Relaxed structures from a DFT study of Ag at the coincidence interface of Cu(111) with Ta-terminated trigonal Ta2N(0001)

They can include metastable forms and reference structures, such as a clean host or a free molecule. Learned potentials proposed many of the starting structures, and made any amorphous part.

A periodic cell (AgCu90N18Ta36), relaxed in r2SCAN with the first 31 atoms held:
145
Lattice="8.849 2.1896 0 -6.3207 6.5687 0 0 0 24.4581" pbc="T T T"
N 0.414 4.614 19.546
N 3.371 5.349 19.546
N 1.256 7.543 19.546
N -0.437 1.718 19.59
N 2.528 2.434 19.555
N 5.494 3.158 19.59
N -2.545 3.871 19.59
N -4.647 6.081 19.555
N -1.689 6.802 19.555
Ta 1.271 1.219 20.847
Ta 4.208 1.929 20.847
Ta -2.966 5.6 20.847
Ta 7.206 2.64 20.903
Ta -0.844 3.46 20.903
Ta 2.095 4.14 20.853
Ta 4.999 4.837 20.903
Ta 0.005 6.324 20.853
Ta 2.941 7.042 20.853
Cu 0.53 4.938 23.033
Cu 3.032 5.288 23.033
Cu -3.376 7.295 23.031
Cu 1.479 7.28 23.033
Cu 0.284 0.52 23.115
Cu 1.645 2.766 23.072
Cu 4.096 3.133 23.115
Cu -1.868 5.094 23.115
Cu -4.493 5.151 23.072
Cu -0.961 7.4 23.072
Cu -0.794 2.678 23.284
Cu 6.504 2.988 23.284
Cu 5.651 5.271 23.284
Cu 2.956 2.182 0.714
Cu 1.735 4.364 0.677
Cu 0.377 6.528 0.677
Cu -4.641 6.581 0.714
Cu -2.124 6.561 0.713
Cu 2.929 6.622 0.677
Cu 0.461 2.138 0.805
Cu 5.406 2.175 0.804
Cu 7.938 2.178 0.756
Cu -0.807 4.329 0.756
Cu -3.355 4.442 0.804
Cu 4.229 4.439 0.756
Cu 6.737 4.378 0.881
Cu -0.838 1.45 2.846
Cu 4.195 1.448 2.818
Cu 1.694 1.454 2.819
Cu 2.945 3.647 2.788
Cu 5.457 3.641 2.845
Cu -2.113 3.663 2.846
Cu 0.43 3.653 2.807
Cu -0.851 5.837 2.789
Cu 1.68 5.837 2.759
Cu 4.196 5.849 2.807
Cu -3.38 5.854 2.819
Cu 0.411 8.011 2.806
Cu 2.943 8.03 2.788
Cu 0.411 0.718 4.874
Cu 2.941 0.727 4.869
Cu -0.852 2.921 4.881
Cu 1.671 2.916 4.863
Cu 4.199 2.923 4.874
Cu 6.738 2.914 4.88
Cu -4.64 5.101 4.861
Cu -2.106 5.108 4.874
Cu 0.416 5.113 4.866
Cu 2.935 5.105 4.865
Cu 5.466 5.103 4.88
Cu -0.85 7.302 4.862
Cu 1.681 7.29 4.864
Cu 0.391 2.182 6.925
Cu 2.949 2.196 6.901
Cu 5.477 2.205 6.925
Cu 1.679 4.349 6.931
Cu -3.368 4.357 6.924
Cu 6.732 4.374 6.944
Cu -4.658 6.566 6.9
Cu -2.112 6.551 6.901
Cu 0.386 6.576 6.931
Cu 2.961 6.58 6.93
Cu 7.974 2.178 6.954
Cu -0.836 4.358 6.955
Cu 4.209 4.398 6.954
Cu 4.244 1.424 8.897
Cu 1.682 1.505 8.898
Cu -3.43 5.816 8.897
Cu -0.875 1.48 9.028
Cu -2.13 3.613 9.027
Cu 3.06 3.621 9.018
Cu 5.499 3.651 9.028
Cu -0.936 5.739 9.019
Cu 2.897 8.142 9.016
Cu 0.421 3.569 9.092
Ag 1.673 5.835 9.096
Cu 4.262 5.881 9.091
Cu 0.34 8.053 9.092
Cu 2.942 0.728 10.771
Cu 0.513 1.125 11.104
Cu 4.492 2.634 11.104
Cu 2.064 3.004 11.134
Cu -2.511 4.997 11.103
Cu -4.913 5.405 11.131
Cu -0.972 6.92 11.133
Cu 6.89 2.935 11.182
Cu -0.948 3.048 11.182
Cu 5.398 4.962 11.179
Cu 0.466 4.95 11.257
Cu 3.045 5.24 11.256
Cu 1.511 7.33 11.256
Ta 2.934 0.734 13.26
Ta 5.911 1.483 13.362
Ta 0.799 2.936 13.36
Ta 3.754 3.671 13.356
Ta 6.727 4.383 13.4
Ta -1.251 5.123 13.357
Ta 1.672 5.841 13.414
Ta 4.626 6.538 13.359
Ta 2.51 8.731 13.359
N 2.513 2.419 14.635
N -4.632 6.091 14.635
N -1.712 6.827 14.635
N -0.429 1.694 14.659
N 5.451 3.169 14.659
N -2.532 3.909 14.659
N 0.406 4.622 14.688
N 3.364 5.357 14.688
N 1.248 7.549 14.688
Ta 1.255 1.22 15.921
Ta 4.199 1.95 15.921
Ta 7.15 2.684 15.943
Ta -0.856 3.41 15.943
Ta 2.097 4.135 15.942
Ta 5.047 4.872 15.943
Ta -2.961 5.607 15.921
Ta -0.017 6.334 15.942
Ta 2.942 7.065 15.943
Ta 5.891 1.459 18.29
Ta 8.844 2.19 18.291
Ta 0.834 2.909 18.288
Ta 3.791 3.64 18.291
Ta 6.736 4.373 18.313
Ta -1.276 5.1 18.29
Ta 1.679 5.833 18.281
Ta 4.634 6.562 18.289
Ta -3.376 7.293 18.281

A periodic cell (AgCu90N18Ta36), relaxed in r2SCAN with the first 31 atoms held:
145
Lattice="8.849 2.1896 0 -6.3207 6.5687 0 0 0 24.4581" pbc="T T T"
N 0.414 4.614 19.546
N 3.371 5.349 19.546
N 1.256 7.543 19.546
N -0.437 1.718 19.59
N 2.528 2.434 19.555
N 5.494 3.158 19.59
N -2.545 3.871 19.59
N -4.647 6.081 19.555
N -1.689 6.802 19.555
Ta 1.271 1.219 20.847
Ta 4.208 1.929 20.847
Ta -2.966 5.6 20.847
Ta 7.206 2.64 20.903
Ta -0.844 3.46 20.903
Ta 2.095 4.14 20.853
Ta 4.999 4.837 20.903
Ta 0.005 6.324 20.853
Ta 2.941 7.042 20.853
Cu 0.53 4.938 23.033
Cu 3.032 5.288 23.033
Cu -3.376 7.295 23.031
Cu 1.479 7.28 23.033
Cu 0.284 0.52 23.115
Cu 1.645 2.766 23.072
Cu 4.096 3.133 23.115
Cu -1.868 5.094 23.115
Cu -4.493 5.151 23.072
Cu -0.961 7.4 23.072
Cu -0.794 2.678 23.284
Cu 6.504 2.988 23.284
Cu 5.651 5.271 23.284
Cu 2.96 2.176 0.715
Cu 1.738 4.358 0.677
Cu 0.38 6.522 0.679
Cu -4.639 6.576 0.714
Cu -2.121 6.555 0.716
Cu 2.932 6.616 0.677
Cu 0.464 2.133 0.803
Cu 5.41 2.168 0.807
Cu 7.939 2.171 0.756
Cu -0.804 4.324 0.755
Cu -3.354 4.438 0.804
Cu 4.233 4.433 0.755
Cu 6.738 4.373 0.879
Cu -0.835 1.439 2.84
Cu 1.699 1.446 2.817
Cu 4.202 1.435 2.825
Cu 0.435 3.644 2.806
Cu 2.953 3.636 2.789
Cu 5.463 3.63 2.845
Cu -2.11 3.655 2.841
Cu -3.38 5.847 2.82
Cu -0.846 5.827 2.792
Cu 1.685 5.825 2.762
Cu 4.202 5.838 2.806
Cu 0.416 7.998 2.812
Cu 2.945 8.016 2.787
Cu 0.417 0.698 4.859
Cu -0.847 2.907 4.867
Cu 1.681 2.91 4.863
Cu 4.21 2.905 4.879
Cu 6.746 2.897 4.879
Cu -4.642 5.079 4.863
Cu -2.111 5.1 4.868
Cu 0.423 5.101 4.87
Cu 2.948 5.09 4.867
Cu 5.476 5.086 4.877
Cu -3.377 7.286 4.873
Cu -0.836 7.281 4.878
Cu 1.687 7.267 4.876
Cu 0.405 2.144 6.885
Cu 2.951 2.193 6.91
Cu 5.492 2.179 6.93
Cu 7.982 2.151 6.944
Cu -3.374 4.334 6.918
Cu -0.855 4.353 6.918
Cu 1.708 4.376 6.936
Cu 6.746 4.355 6.943
Cu -4.656 6.526 6.888
Cu -2.11 6.542 6.905
Cu 4.228 4.373 6.955
Cu 0.415 6.539 6.985
Cu 2.946 6.544 6.971
Cu 1.711 1.396 8.876
Cu 4.248 1.425 8.9
Cu -3.421 5.776 8.898
Cu -0.89 1.4 9.018
Cu -2.174 3.593 9.03
Cu 5.51 3.618 9.03
Cu 3.083 3.656 9.041
Cu -0.913 5.766 9.011
Cu 2.871 8.056 9.014
Ag 0.468 3.579 9.108
Cu 1.695 5.865 9.096
Cu 4.205 5.87 9.083
Cu 0.357 7.981 9.094
Cu -3.352 7.269 10.771
Cu 0.531 1.146 11.097
Cu 4.533 2.608 11.117
Cu -2.515 4.978 11.108
Cu -4.914 5.416 11.131
Cu -0.962 6.894 11.146
Cu 6.919 2.923 11.189
Cu 2.138 2.977 11.19
Cu -0.977 3.052 11.234
Cu 5.371 4.943 11.176
Cu 3.013 5.255 11.207
Cu 1.519 7.299 11.209
Cu 0.5 4.965 11.271
Ta 2.929 0.744 13.26
Ta 2.508 8.734 13.348
Ta 5.912 1.484 13.364
Ta 0.798 2.942 13.365
Ta 3.754 3.68 13.353
Ta 6.716 4.382 13.407
Ta -1.25 5.129 13.36
Ta 1.677 5.85 13.413
Ta 4.624 6.543 13.355
N 2.514 2.424 14.637
N -4.634 6.095 14.632
N -1.715 6.832 14.635
N -0.43 1.694 14.655
N 5.446 3.167 14.662
N -2.535 3.914 14.658
N 0.408 4.628 14.688
N 3.364 5.362 14.688
N 1.25 7.555 14.686
Ta 1.253 1.222 15.921
Ta 4.198 1.953 15.922
Ta 7.15 2.687 15.943
Ta -0.857 3.413 15.941
Ta 2.096 4.138 15.942
Ta 5.047 4.876 15.943
Ta -2.961 5.609 15.92
Ta -0.017 6.336 15.941
Ta 2.942 7.069 15.942
Ta 5.891 1.46 18.29
Ta 8.844 2.191 18.291
Ta 0.834 2.91 18.288
Ta 3.791 3.641 18.291
Ta 6.736 4.374 18.313
Ta -1.276 5.101 18.29
Ta 1.679 5.834 18.281
Ta 4.634 6.563 18.29
Ta -3.377 7.293 18.281

A periodic cell (AgCu90N18Ta36), relaxed in r2SCAN with the first 31 atoms held:
145
Lattice="8.849 2.1896 0 -6.3207 6.5687 0 0 0 24.4581" pbc="T T T"
N 0.414 4.614 19.546
N 3.371 5.349 19.546
N 1.256 7.543 19.546
N -0.437 1.718 19.59
N 2.528 2.434 19.555
N 5.494 3.158 19.59
N -2.545 3.871 19.59
N -4.647 6.081 19.555
N -1.689 6.802 19.555
Ta 1.271 1.219 20.847
Ta 4.208 1.929 20.847
Ta -2.966 5.6 20.847
Ta 7.206 2.64 20.903
Ta -0.844 3.46 20.903
Ta 2.095 4.14 20.853
Ta 4.999 4.837 20.903
Ta 0.005 6.324 20.853
Ta 2.941 7.042 20.853
Cu 0.53 4.938 23.033
Cu 3.032 5.288 23.033
Cu -3.376 7.295 23.031
Cu 1.479 7.28 23.033
Cu 0.284 0.52 23.115
Cu 1.645 2.766 23.072
Cu 4.096 3.133 23.115
Cu -1.868 5.094 23.115
Cu -4.493 5.151 23.072
Cu -0.961 7.4 23.072
Cu -0.794 2.678 23.284
Cu 6.504 2.988 23.284
Cu 5.651 5.271 23.284
Cu 2.953 2.178 0.715
Cu 1.731 4.358 0.679
Cu 0.373 6.521 0.676
Cu -4.645 6.577 0.715
Cu -2.128 6.555 0.714
Cu 2.925 6.616 0.679
Cu 0.458 2.133 0.804
Cu 5.403 2.169 0.803
Cu 7.934 2.171 0.755
Cu -0.811 4.323 0.755
Cu -3.362 4.437 0.806
Cu 4.225 4.434 0.758
Cu 6.732 4.372 0.878
Cu -0.846 1.437 2.839
Cu 1.687 1.45 2.82
Cu 4.19 1.437 2.819
Cu 0.422 3.643 2.808
Cu 2.938 3.639 2.796
Cu 5.45 3.63 2.843
Cu -2.123 3.653 2.841
Cu -3.392 5.846 2.82
Cu -0.858 5.825 2.788
Cu 1.673 5.826 2.764
Cu 4.187 5.839 2.813
Cu 0.405 7.997 2.805
Cu 2.936 8.02 2.79
Cu 0.402 0.71 4.868
Cu -0.864 2.898 4.865
Cu 1.658 2.917 4.876
Cu 4.191 2.907 4.877
Cu 6.727 2.893 4.873
Cu -4.655 5.085 4.871
Cu -2.124 5.095 4.865
Cu 0.409 5.099 4.87
Cu 2.924 5.092 4.885
Cu 5.455 5.086 4.878
Cu -3.396 7.29 4.866
Cu -0.854 7.281 4.864
Cu 1.679 7.276 4.868
Cu 0.383 2.171 6.925
Cu 2.924 2.197 6.903
Cu 5.467 2.172 6.922
Cu 7.969 2.169 6.944
Cu -3.386 4.333 6.922
Cu -0.858 4.312 6.904
Cu 6.716 4.342 6.936
Cu -4.682 6.545 6.895
Cu -2.144 6.547 6.881
Cu 0.421 6.557 6.94
Cu 1.659 4.368 6.989
Cu 4.199 4.373 6.958
Cu 2.935 6.55 6.978
Cu 1.67 1.456 8.895
Cu 4.198 1.459 8.892
Cu -3.501 5.776 8.893
Cu -0.876 1.462 9.023
Cu -2.193 3.536 9.026
Cu 5.473 3.606 9.027
Cu 3.015 3.662 9.028
Cu 2.84 8.07 9.019
Cu 0.489 3.536 9.104
Ag -0.891 5.711 9.064
Cu 1.714 5.823 9.096
Cu 4.193 5.855 9.089
Cu 0.362 8.028 9.08
Cu -3.381 7.244 10.764
Cu 0.511 1.137 11.101
Cu 4.511 2.584 11.119
Cu 2.106 2.96 11.149
Cu -2.577 4.944 11.141
Cu -4.963 5.401 11.138
Cu 6.908 2.919 11.184
Cu -0.959 3.059 11.167
Cu 0.532 4.917 11.243
Cu 5.366 4.908 11.177
Cu 3.014 5.239 11.212
Cu 1.478 7.281 11.202
Cu -1 6.874 11.264
Ta 2.943 0.744 13.257
Ta 2.51 8.731 13.35
Ta 5.92 1.5 13.391
Ta -2.118 2.202 13.392
Ta 0.802 2.939 13.356
Ta 3.754 3.68 13.35
Ta -1.242 5.119 13.361
Ta 1.678 5.847 13.405
Ta 4.626 6.54 13.357
N 2.516 2.425 14.634
N -4.629 6.096 14.629
N -1.71 6.828 14.637
N -0.425 1.696 14.654
N 5.451 3.185 14.663
N -2.532 3.912 14.66
N 0.415 4.626 14.687
N 3.365 5.36 14.686
N 1.258 7.551 14.69
Ta 1.258 1.223 15.919
Ta 4.2 1.955 15.923
Ta 7.154 2.689 15.943
Ta -0.853 3.414 15.941
Ta 2.099 4.138 15.941
Ta 5.051 4.876 15.943
Ta -2.959 5.611 15.921
Ta -0.014 6.337 15.942
Ta 2.945 7.07 15.941
Ta 5.892 1.46 18.288
Ta 8.845 2.191 18.291
Ta 0.835 2.91 18.288
Ta 3.792 3.64 18.291
Ta 6.737 4.374 18.314
Ta -1.275 5.101 18.29
Ta 1.679 5.834 18.281
Ta 4.635 6.563 18.29
Ta -3.376 7.293 18.281

A periodic cell (AgCu90N18Ta36), relaxed in r2SCAN with the first 31 atoms held:
145
Lattice="8.849 2.1896 0 -6.3207 6.5687 0 0 0 24.4581" pbc="T T T"
N 0.414 4.614 19.546
N 3.371 5.349 19.546
N 1.256 7.543 19.546
N -0.437 1.718 19.59
N 2.528 2.434 19.555
N 5.494 3.158 19.59
N -2.545 3.871 19.59
N -4.647 6.081 19.555
N -1.689 6.802 19.555
Ta 1.271 1.219 20.847
Ta 4.208 1.929 20.847
Ta -2.966 5.6 20.847
Ta 7.206 2.64 20.903
Ta -0.844 3.46 20.903
Ta 2.095 4.14 20.853
Ta 4.999 4.837 20.903
Ta 0.005 6.324 20.853
Ta 2.941 7.042 20.853
Cu 0.53 4.938 23.033
Cu 3.032 5.288 23.033
Cu -3.376 7.295 23.031
Cu 1.479 7.28 23.033
Cu 0.284 0.52 23.115
Cu 1.645 2.766 23.072
Cu 4.096 3.133 23.115
Cu -1.868 5.094 23.115
Cu -4.493 5.151 23.072
Cu -0.961 7.4 23.072
Cu -0.794 2.678 23.284
Cu 6.504 2.988 23.284
Cu 5.651 5.271 23.284
Cu 2.955 2.182 0.715
Cu 1.735 4.365 0.676
Cu 0.376 6.527 0.676
Cu -4.642 6.582 0.718
Cu -2.126 6.56 0.713
Cu 2.928 6.623 0.678
Cu 0.463 2.139 0.804
Cu 5.405 2.174 0.802
Cu 7.938 2.177 0.756
Cu -0.806 4.328 0.753
Cu -3.356 4.443 0.803
Cu 4.229 4.44 0.754
Cu 6.737 4.377 0.877
Cu -0.836 1.449 2.84
Cu 4.193 1.444 2.817
Cu 1.694 1.457 2.825
Cu 2.945 3.65 2.786
Cu 5.457 3.64 2.836
Cu -2.112 3.663 2.838
Cu 0.434 3.655 2.805
Cu -0.854 5.833 2.786
Cu 1.677 5.84 2.76
Cu -3.385 5.854 2.825
Cu 4.194 5.853 2.806
Cu 0.409 8.008 2.805
Cu 2.94 8.03 2.796
Cu 0.412 0.724 4.879
Cu 2.939 0.727 4.878
Cu -0.842 2.925 4.864
Cu 1.678 2.928 4.871
Cu 4.198 2.918 4.86
Cu 6.74 2.911 4.864
Cu -4.651 5.1 4.877
Cu -2.115 5.102 4.871
Cu 0.415 5.116 4.867
Cu 2.925 5.115 4.861
Cu 5.465 5.104 4.862
Cu -0.848 7.286 4.858
Cu 1.678 7.293 4.877
Cu -2.092 2.199 6.894
Cu 0.408 2.197 6.922
Cu 2.952 2.202 6.909
Cu 5.479 2.167 6.882
Cu -3.385 4.348 6.927
Cu -0.838 4.364 6.939
Cu 4.181 4.405 6.902
Cu -2.109 6.538 6.901
Cu -4.664 6.563 6.913
Cu 7.975 2.191 6.957
Cu 1.666 4.387 6.96
Cu 0.413 6.56 6.967
Cu 2.928 6.574 6.979
Cu 4.233 1.389 8.9
Cu 1.687 1.5 8.905
Cu -3.418 5.814 8.896
Cu -0.804 1.494 9.028
Cu -2.097 3.676 9.014
Cu 2.949 3.689 8.995
Ag 5.489 3.652 9.046
Cu -0.855 5.75 9.015
Cu 2.872 8.094 9.028
Cu 0.45 3.619 9.078
Cu 1.673 5.833 9.089
Cu 4.183 5.934 9.094
Cu 0.391 7.953 9.078
Cu -3.374 7.278 10.776
Cu 0.528 1.123 11.115
Cu 2.081 2.989 11.139
Cu -2.504 4.997 11.101
Cu -4.909 5.399 11.14
Cu -0.955 6.902 11.136
Cu 4.496 2.587 11.195
Cu 6.925 2.908 11.216
Cu -0.95 3.046 11.173
Cu 0.494 4.948 11.203
Cu 3.012 5.236 11.199
Cu 1.526 7.285 11.204
Cu 5.375 4.988 11.255
Ta 2.932 0.736 13.263
Ta -1.243 5.119 13.349
Ta 5.914 1.474 13.371
Ta 0.798 2.937 13.357
Ta 3.743 3.683 13.37
Ta 6.733 4.38 13.41
Ta 1.67 5.838 13.4
Ta 4.622 6.545 13.37
Ta 2.508 8.723 13.355
N 2.51 2.418 14.636
N -4.633 6.096 14.639
N -1.713 6.823 14.634
N -0.422 1.69 14.659
N 5.449 3.168 14.657
N -2.53 3.913 14.658
N 0.408 4.623 14.686
N 3.358 5.365 14.691
N 1.253 7.544 14.687
Ta 1.255 1.221 15.922
Ta 4.199 1.952 15.921
Ta 7.15 2.684 15.942
Ta -0.856 3.411 15.942
Ta 2.097 4.136 15.941
Ta 5.048 4.873 15.942
Ta -2.959 5.608 15.921
Ta -0.017 6.334 15.941
Ta 2.942 7.066 15.943
Ta 5.891 1.459 18.289
Ta 8.844 2.191 18.292
Ta 0.834 2.91 18.289
Ta 3.791 3.64 18.29
Ta 6.736 4.373 18.313
Ta -1.276 5.1 18.291
Ta 1.679 5.834 18.282
Ta 4.634 6.562 18.289
Ta -3.376 7.292 18.282

A periodic cell (AgCu90N18Ta36), relaxed in r2SCAN with the first 31 atoms held:
145
Lattice="8.849 2.1896 0 -6.3207 6.5687 0 0 0 24.4581" pbc="T T T"
N 0.414 4.614 19.546
N 3.371 5.349 19.546
N 1.256 7.543 19.546
N -0.437 1.718 19.59
N 2.528 2.434 19.555
N 5.494 3.158 19.59
N -2.545 3.871 19.59
N -4.647 6.081 19.555
N -1.689 6.802 19.555
Ta 1.271 1.219 20.847
Ta 4.208 1.929 20.847
Ta -2.966 5.6 20.847
Ta 7.206 2.64 20.903
Ta -0.844 3.46 20.903
Ta 2.095 4.14 20.853
Ta 4.999 4.837 20.903
Ta 0.005 6.324 20.853
Ta 2.941 7.042 20.853
Cu 0.53 4.938 23.033
Cu 3.032 5.288 23.033
Cu -3.376 7.295 23.031
Cu 1.479 7.28 23.033
Cu 0.284 0.52 23.115
Cu 1.645 2.766 23.072
Cu 4.096 3.133 23.115
Cu -1.868 5.094 23.115
Cu -4.493 5.151 23.072
Cu -0.961 7.4 23.072
Cu -0.794 2.678 23.284
Cu 6.504 2.988 23.284
Cu 5.651 5.271 23.284
Cu 2.959 2.182 0.714
Cu 1.739 4.363 0.676
Cu 0.38 6.527 0.676
Cu -4.638 6.581 0.713
Cu -2.121 6.561 0.713
Cu 2.932 6.621 0.676
Cu 0.464 2.138 0.803
Cu 5.409 2.174 0.805
Cu 7.94 2.176 0.755
Cu -0.803 4.328 0.754
Cu -3.353 4.443 0.803
Cu 4.232 4.439 0.756
Cu 6.739 4.378 0.879
Cu -0.833 1.447 2.84
Cu 4.201 1.445 2.82
Cu 1.7 1.455 2.817
Cu 2.952 3.646 2.789
Cu 5.463 3.639 2.844
Cu -2.109 3.663 2.841
Cu 0.436 3.652 2.803
Cu -0.846 5.835 2.786
Cu 1.686 5.835 2.758
Cu 4.202 5.848 2.807
Cu -3.378 5.856 2.818
Cu 0.417 8.008 2.807
Cu 2.948 8.027 2.786
Cu 0.42 0.715 4.865
Cu 2.946 0.731 4.871
Cu -0.845 2.918 4.866
Cu 1.68 2.923 4.863
Cu 4.209 2.918 4.877
Cu 6.747 2.91 4.876
Cu -4.636 5.098 4.864
Cu -2.105 5.11 4.865
Cu 0.425 5.112 4.862
Cu 2.946 5.103 4.868
Cu 5.474 5.099 4.877
Cu -0.836 7.296 4.865
Cu 1.692 7.286 4.865
Cu 0.402 2.175 6.901
Cu 2.949 2.207 6.907
Cu 5.493 2.196 6.923
Cu 7.989 2.175 6.944
Cu -3.365 4.352 6.917
Cu -0.838 4.359 6.919
Cu 1.691 4.379 6.946
Cu 6.743 4.37 6.939
Cu -4.65 6.558 6.901
Cu -2.103 6.56 6.893
Cu 0.423 6.563 6.949
Cu 4.22 4.388 6.955
Cu 2.958 6.566 6.953
Cu 1.683 1.489 8.895
Cu 4.243 1.451 8.893
Cu -3.405 5.802 8.887
Cu -0.863 1.46 9.017
Cu -2.115 3.619 9.014
Cu 0.447 3.58 8.969
Cu 5.505 3.645 9.02
Cu 3.018 3.68 9.028
Cu -0.882 5.769 8.955
Cu 1.713 5.854 9.014
Cu 2.888 8.081 9.008
Cu 4.226 5.88 9.068
Cu 0.376 7.997 9.067
Cu -3.365 7.266 10.76
Cu 0.519 1.062 11.086
Cu 4.478 2.679 11.091
Cu 2.089 2.924 11.147
Cu -2.458 4.994 11.096
Ag 0.462 4.953 11.126
Cu -4.862 5.369 11.105
Cu -0.987 7.01 11.088
Cu -0.97 2.942 11.157
Cu 6.868 2.891 11.171
Cu 5.404 4.98 11.164
Cu 3.057 5.223 11.202
Cu 1.581 7.333 11.193
Ta 2.928 0.739 13.256
Ta 5.91 1.478 13.357
Ta 0.796 2.922 13.371
Ta 3.749 3.673 13.355
Ta 6.719 4.375 13.394
Ta -1.266 5.127 13.383
Ta 1.688 5.851 13.427
Ta 4.625 6.536 13.352
Ta 2.509 8.725 13.352
N 2.513 2.417 14.639
N -4.633 6.09 14.635
N -1.717 6.831 14.638
N -0.433 1.686 14.658
N 5.448 3.164 14.658
N -2.538 3.905 14.661
N 0.41 4.62 14.683
N 3.367 5.359 14.691
N 1.248 7.551 14.689
Ta 1.253 1.218 15.924
Ta 4.197 1.948 15.923
Ta 7.149 2.682 15.944
Ta -0.856 3.41 15.94
Ta 2.093 4.134 15.941
Ta 5.047 4.872 15.943
Ta -2.962 5.606 15.924
Ta -0.017 6.33 15.941
Ta 2.942 7.065 15.946
Ta 5.891 1.459 18.29
Ta 8.844 2.19 18.292
Ta 0.834 2.909 18.288
Ta 3.791 3.64 18.291
Ta 6.736 4.373 18.313
Ta -1.276 5.1 18.29
Ta 1.679 5.833 18.281
Ta 4.634 6.562 18.291
Ta -3.377 7.292 18.282

A periodic cell (AgCu90N18Ta36), relaxed in r2SCAN with the first 31 atoms held:
145
Lattice="8.849 2.1896 0 -6.3207 6.5687 0 0 0 24.4581" pbc="T T T"
N 0.414 4.614 19.546
N 3.371 5.349 19.546
N 1.256 7.543 19.546
N -0.437 1.718 19.59
N 2.528 2.434 19.555
N 5.494 3.158 19.59
N -2.545 3.871 19.59
N -4.647 6.081 19.555
N -1.689 6.802 19.555
Ta 1.271 1.219 20.847
Ta 4.208 1.929 20.847
Ta -2.966 5.6 20.847
Ta 7.206 2.64 20.903
Ta -0.844 3.46 20.903
Ta 2.095 4.14 20.853
Ta 4.999 4.837 20.903
Ta 0.005 6.324 20.853
Ta 2.941 7.042 20.853
Cu 0.53 4.938 23.033
Cu 3.032 5.288 23.033
Cu -3.376 7.295 23.031
Cu 1.479 7.28 23.033
Cu 0.284 0.52 23.115
Cu 1.645 2.766 23.072
Cu 4.096 3.133 23.115
Cu -1.868 5.094 23.115
Cu -4.493 5.151 23.072
Cu -0.961 7.4 23.072
Cu -0.794 2.678 23.284
Cu 6.504 2.988 23.284
Cu 5.651 5.271 23.284
Cu 2.96 2.181 0.713
Cu 1.738 4.363 0.675
Cu 0.379 6.526 0.676
Cu -4.638 6.58 0.715
Cu -2.121 6.559 0.715
Cu 2.931 6.621 0.677
Cu 0.466 2.137 0.802
Cu 5.409 2.173 0.803
Cu 7.941 2.176 0.755
Cu -0.803 4.328 0.754
Cu -3.353 4.442 0.804
Cu 4.233 4.439 0.754
Cu 6.74 4.378 0.877
Cu -0.831 1.448 2.837
Cu 4.201 1.443 2.818
Cu 1.703 1.454 2.818
Cu 2.952 3.648 2.786
Cu 5.463 3.641 2.837
Cu -2.108 3.663 2.841
Cu 0.438 3.651 2.804
Cu -0.847 5.832 2.79
Cu 1.683 5.834 2.76
Cu 4.199 5.849 2.808
Cu -3.378 5.852 2.825
Cu 0.416 8.007 2.803
Cu 2.948 8.027 2.788
Cu 0.424 0.719 4.863
Cu -0.842 2.92 4.867
Cu 1.687 2.924 4.863
Cu 4.21 2.92 4.864
Cu 6.747 2.912 4.861
Cu -4.642 5.097 4.873
Cu -2.104 5.104 4.876
Cu 0.423 5.105 4.87
Cu 2.938 5.106 4.871
Cu 5.472 5.103 4.869
Cu -3.37 7.294 4.875
Cu -0.837 7.29 4.863
Cu 1.688 7.284 4.864
Cu 0.418 2.196 6.898
Cu 2.964 2.202 6.899
Cu 5.493 2.194 6.899
Cu 7.994 2.18 6.922
Cu -3.372 4.354 6.926
Cu 4.214 4.395 6.934
Cu 6.74 4.377 6.917
Cu -2.095 6.545 6.907
Cu 0.42 6.542 6.948
Cu -4.652 6.561 6.904
Cu -0.837 4.352 6.953
Cu 1.687 4.373 6.966
Cu 2.941 6.565 6.972
Cu 4.265 1.436 8.887
Cu -0.822 1.505 8.941
Cu 1.692 1.507 8.884
Cu -3.413 5.814 8.897
Cu -2.13 3.616 9.03
Cu 3.028 3.674 9.004
Cu 5.488 3.656 8.968
Cu -0.868 5.741 9.022
Cu 0.386 7.96 8.983
Cu 2.879 8.091 9.014
Cu 0.459 3.623 9.07
Cu 1.687 5.819 9.069
Cu 4.21 5.891 9.07
Cu 2.951 0.747 10.759
Cu 0.563 1.123 11.099
Cu 4.375 2.697 11.063
Ag 6.874 2.898 11.099
Cu 1.998 3.034 11.111
Cu -2.466 5.038 11.086
Cu -4.875 5.399 11.118
Cu -0.966 6.984 11.119
Cu -0.907 3.091 11.186
Cu 0.468 5.007 11.191
Cu 5.383 5.041 11.175
Cu 3.025 5.222 11.195
Cu 1.577 7.223 11.173
Ta 2.927 0.731 13.255
Ta -1.245 5.128 13.348
Ta 5.897 1.472 13.392
Ta -2.127 2.212 13.428
Ta 0.796 2.934 13.363
Ta 3.751 3.677 13.352
Ta 1.672 5.837 13.399
Ta 4.62 6.542 13.358
Ta 2.514 8.72 13.357
N 2.513 2.418 14.633
N -4.633 6.092 14.638
N -1.719 6.822 14.64
N -0.425 1.689 14.659
N 5.442 3.171 14.664
N -2.534 3.921 14.662
N 0.406 4.623 14.686
N 3.359 5.359 14.687
N 1.249 7.542 14.687
Ta 1.252 1.22 15.921
Ta 4.196 1.953 15.922
Ta 7.148 2.684 15.941
Ta -0.856 3.41 15.942
Ta 2.095 4.135 15.94
Ta 5.045 4.871 15.942
Ta -2.961 5.607 15.923
Ta -0.017 6.332 15.943
Ta 2.939 7.065 15.942
Ta 5.891 1.459 18.289
Ta 8.844 2.19 18.291
Ta 0.834 2.91 18.288
Ta 3.791 3.641 18.291
Ta 6.736 4.373 18.311
Ta -1.276 5.099 18.292
Ta 1.678 5.833 18.281
Ta 4.633 6.562 18.29
Ta -3.377 7.293 18.282
